Relaxed crystal structures

PdS2Cl6 (P-1), relaxed in r2SCAN+rVV10:
{"group": "P-1", "cell": {"a": 4.201, "b": 6.851, "c": 8.141, "alpha": 104.2, "beta": 98.56, "gamma": 92.93}, "sites": [["Pd", "1a", 0, 0, 0], ["S", "2i", 0.3183, 0.2354, 0.2194], ["Cl", "2i", 0.0907, 0.4904, 0.2155], ["Cl", "2i", 0.2529, 0.1934, 0.45], ["Cl", "2i", 0.3058, 0.1472, 0.8395]]}

Pd3Si4Br22 (P-1), relaxed in r2SCAN+rVV10:
{"group": "P-1", "cell": {"a": 10.058, "b": 11.468, "c": 10.758, "alpha": 107.12, "beta": 73.17, "gamma": 65.4}, "sites": [["Pd", "1a", 0, 0, 0], ["Pd", "2i", 0.0083, -0.0082, 0.3287], ["Br", "2i", 0.0857, 0.0957, 0.1746], ["Br", "2i", 0.0618, 0.1165, 0.5175], ["Br", "2i", 0.0517, 0.124, 0.8599], ["Si", "2i", 0.3647, 0.3386, 0.1165], ["Si", "2i", 0.3774, 0.3309, 0.6095], ["Br", "2i", 0.5812, 0.2934, 0.152], ["Br", "2i", 0.1575, 0.3867, 0.3094], ["Br", "2i", 0.4343, 0.1448, 0.9258], ["Br", "2i", 0.2824, 0.5291, 0.0796], ["Br", "2i", 0.5858, 0.291, 0.657], ["Br", "2i", 0.1665, 0.369, 0.7906], ["Br", "2i", 0.4649, 0.1364, 0.4098], ["Br", "2i", 0.2908, 0.5264, 0.5812]]}

PdBr2 (R-3), no spin, relaxed in r2SCAN+rVV10:
{"group": "R-3", "cell": {"a": 13.445, "c": 9.055}, "sites": [["Pd", "18f", 0.1667, 0.1124, 0.1587], ["Br", "18f", 0.0557, 0.1701, 0.317], ["Br", "18f", 0.2809, 0.0591, -0.002]]}

Pd3As5Br21 (P-1), relaxed in r2SCAN+rVV10:
{"group": "P-1", "cell": {"a": 13.952, "b": 16.242, "c": 8.801, "alpha": 101.54, "beta": 90.25, "gamma": 67.49}, "sites": [["Pd", "2i", 0.1547, 0.8751, 0.0492], ["Pd", "2i", 0.0987, 0.0973, 0.0316], ["Pd", "2i", 0.9477, 0.0472, 0.2814], ["Br", "2i", 0.2557, 0.9725, 0.0829], ["Br", "2i", 0.0564, 0.7771, 0.0175], ["Br", "2i", 0.1032, 0.9209, 0.3309], ["Br", "2i", 0.2082, 0.8273, 0.7682], ["Br", "2i", 0.0461, 0.146, 0.3119], ["Br", "2i", 0.1507, 0.0512, 0.7503], ["As", "2i", 0.3766, 0.1205, 0.0904], ["Br", "2i", 0.2219, 0.246, 0.0712], ["Br", "2i", 0.488, 0.2018, 0.1433], ["Br", "2i", 0.4289, 0.0554, 0.8229], ["As", "2i", 0.5574, 0.7742, 0.4887], ["Br", "2i", 0.3994, 0.889, 0.4565], ["Br", "2i", 0.6655, 0.8595, 0.5379], ["Br", "2i", 0.6194, 0.7068, 0.2174], ["As", "2i", 0.0711, 0.5783, 0.3271], ["Br", "2i", 0.9059, 0.6847, 0.2845], ["Br", "2i", 0.161, 0.6743, 0.3823], ["Br", "2i", 0.1383, 0.5016, 0.0649], ["As", "2i", 0.1936, 0.4763, 0.7132], ["Br", "2i", 0.0247, 0.5892, 0.6951], ["Br", "2i", 0.2865, 0.5718, 0.7521], ["Br", "2i", 0.2459, 0.4079, 0.4424], ["As", "2i", 0.4821, 0.5877, 0.2002], ["Br", "2i", 0.3446, 0.7076, 0.121], ["Br", "2i", 0.415, 0.4706, 0.1575], ["Br", "2i", 0.4421, 0.6353, 0.4763]]}

Pd3As5Br21 (P-1), relaxed in r2SCAN+rVV10:
{"group": "P-1", "cell": {"a": 15.036, "b": 15.561, "c": 8.502, "alpha": 99.14, "beta": 91.36, "gamma": 68.34}, "sites": [["Pd", "2i", 0.1477, 0.8787, 0.0651], ["Pd", "2i", 0.0749, 0.1172, 0.0442], ["Pd", "2i", 0.9461, 0.0401, 0.2814], ["Br", "2i", 0.2234, 0.9952, 0.1125], ["Br", "2i", 0.0722, 0.7615, 0.0218], ["Br", "2i", 0.0958, 0.9193, 0.3477], ["Br", "2i", 0.204, 0.839, 0.7823], ["Br", "2i", 0.021, 0.158, 0.3263], ["Br", "2i", 0.1267, 0.0789, 0.7602], ["As", "2i", 0.1517, 0.4428, 0.76], ["Br", "2i", 0.0328, 0.578, 0.684], ["Br", "2i", 0.0748, 0.3317, 0.703], ["Br", "2i", 0.13, 0.4787, 0.0376], ["As", "2i", 0.8022, 0.7372, 0.6738], ["Br", "2i", 0.6893, 0.8516, 0.5477], ["Br", "2i", 0.7458, 0.6136, 0.6105], ["Br", "2i", 0.7411, 0.7898, 0.9402], ["As", "2i", 0.6262, 0.0538, 0.2296], ["Br", "2i", 0.5212, 0.1912, 0.1466], ["Br", "2i", 0.5298, 0.9639, 0.2171], ["Br", "2i", 0.6151, 0.1059, 0.511], ["As", "2i", 0.4346, 0.4294, 0.8386], ["Br", "2i", 0.2926, 0.5575, 0.797], ["Br", "2i", 0.3853, 0.3008, 0.7736], ["Br", "2i", 0.4242, 0.4451, 0.1209], ["As", "2i", 0.294, 0.7293, 0.4139], ["Br", "2i", 0.435, 0.6259, 0.5099], ["Br", "2i", 0.2026, 0.6349, 0.3707], ["Br", "2i", 0.3486, 0.7207, 0.1477]]}

Pd3As5Br21 (P-1), relaxed in r2SCAN+rVV10:
{"group": "P-1", "cell": {"a": 8.856, "b": 24.862, "c": 8.86, "alpha": 94.25, "beta": 69.43, "gamma": 84.57}, "sites": [["Pd", "2i", 0.2455, 0.0348, 0.0172], ["Pd", "2i", 0.8515, 0.0915, 0.0782], ["Pd", "2i", 0.9141, 0.986, 0.2892], ["Br", "2i", 0.0959, 0.1269, 0.0945], ["Br", "2i", 0.3952, 0.9427, 0.9397], ["Br", "2i", 0.1607, 0.0206, 0.3064], ["Br", "2i", 0.3306, 0.0486, 0.7281], ["Br", "2i", 0.765, 0.0778, 0.3685], ["Br", "2i", 0.939, 0.1062, 0.7893], ["As", "2i", 0.4942, 0.1984, 0.4455], ["Br", "2i", 0.2645, 0.1595, 0.4365], ["Br", "2i", 0.3893, 0.2896, 0.5368], ["Br", "2i", 0.6275, 0.2087, 0.1644], ["As", "2i", 0.6936, 0.2203, 0.7954], ["Br", "2i", 0.4577, 0.1787, 0.8122], ["Br", "2i", 0.577, 0.3122, 0.8723], ["Br", "2i", 0.8248, 0.223, 0.5129], ["As", "2i", 0.0899, 0.6557, 0.0706], ["Br", "2i", 0.8499, 0.6184, 0.0817], ["Br", "2i", 0.981, 0.7486, 0.135], ["Br", "2i", 0.2271, 0.6565, 0.7821], ["As", "2i", 0.9088, 0.6307, 0.7121], ["Br", "2i", 0.6655, 0.5951, 0.723], ["Br", "2i", 0.8112, 0.7236, 0.7797], ["Br", "2i", 1.046, 0.6275, 0.4241], ["As", "2i", 0.3594, 0.5259, 0.7278], ["Br", "2i", 0.1222, 0.5046, 0.6862], ["Br", "2i", 0.5143, 0.438, 0.6552], ["Br", "2i", 0.2747, 0.5282, 0.0141]]}

Pd3As5Br21 (P-1), relaxed in r2SCAN+rVV10:
{"group": "P-1", "cell": {"a": 14.892, "b": 14.682, "c": 10.3, "alpha": 78.54, "beta": 75.01, "gamma": 114.87}, "sites": [["Pd", "2i", 0.1437, 0.0128, 0.0821], ["Pd", "2i", 0.9816, 0.128, 0.1075], ["Pd", "2i", 0.8653, 0.8537, 0.2249], ["Br", "2i", 0.1255, 0.1417, 0.1906], ["Br", "2i", 0.1634, 0.8835, 0.9745], ["Br", "2i", 0.009, 0.8659, 0.3078], ["Br", "2i", 0.2797, 0.1608, 0.858], ["Br", "2i", 0.8474, 0.9821, 0.3352], ["Br", "2i", 0.1162, 0.2755, 0.8824], ["As", "2i", 0.3372, 0.9195, 0.1609], ["Br", "2i", 0.4943, 0.9314, 0.1944], ["Br", "2i", 0.313, 0.0346, 0.2748], ["Br", "2i", 0.2049, 0.7524, 0.3399], ["As", "2i", 0.3655, 0.7653, 0.5282], ["Br", "2i", 0.5326, 0.8003, 0.5418], ["Br", "2i", 0.3395, 0.8907, 0.616], ["Br", "2i", 0.2405, 0.6044, 0.7363], ["As", "2i", 0.4052, 0.6381, 0.8834], ["Br", "2i", 0.5629, 0.6672, 0.9337], ["Br", "2i", 0.3737, 0.7656, 0.9652], ["Br", "2i", 0.2694, 0.4777, 0.0747], ["As", "2i", 0.4189, 0.4882, 0.2627], ["Br", "2i", 0.5765, 0.5171, 0.3044], ["Br", "2i", 0.3986, 0.6259, 0.33], ["Br", "2i", 0.288, 0.3349, 0.4697], ["As", "2i", 0.9698, 0.4285, 0.3409], ["Br", "2i", 0.101, 0.448, 0.4411], ["Br", "2i", 0.9767, 0.2976, 0.2411], ["Br", "2i", 0.0642, 0.5813, 0.133]]}
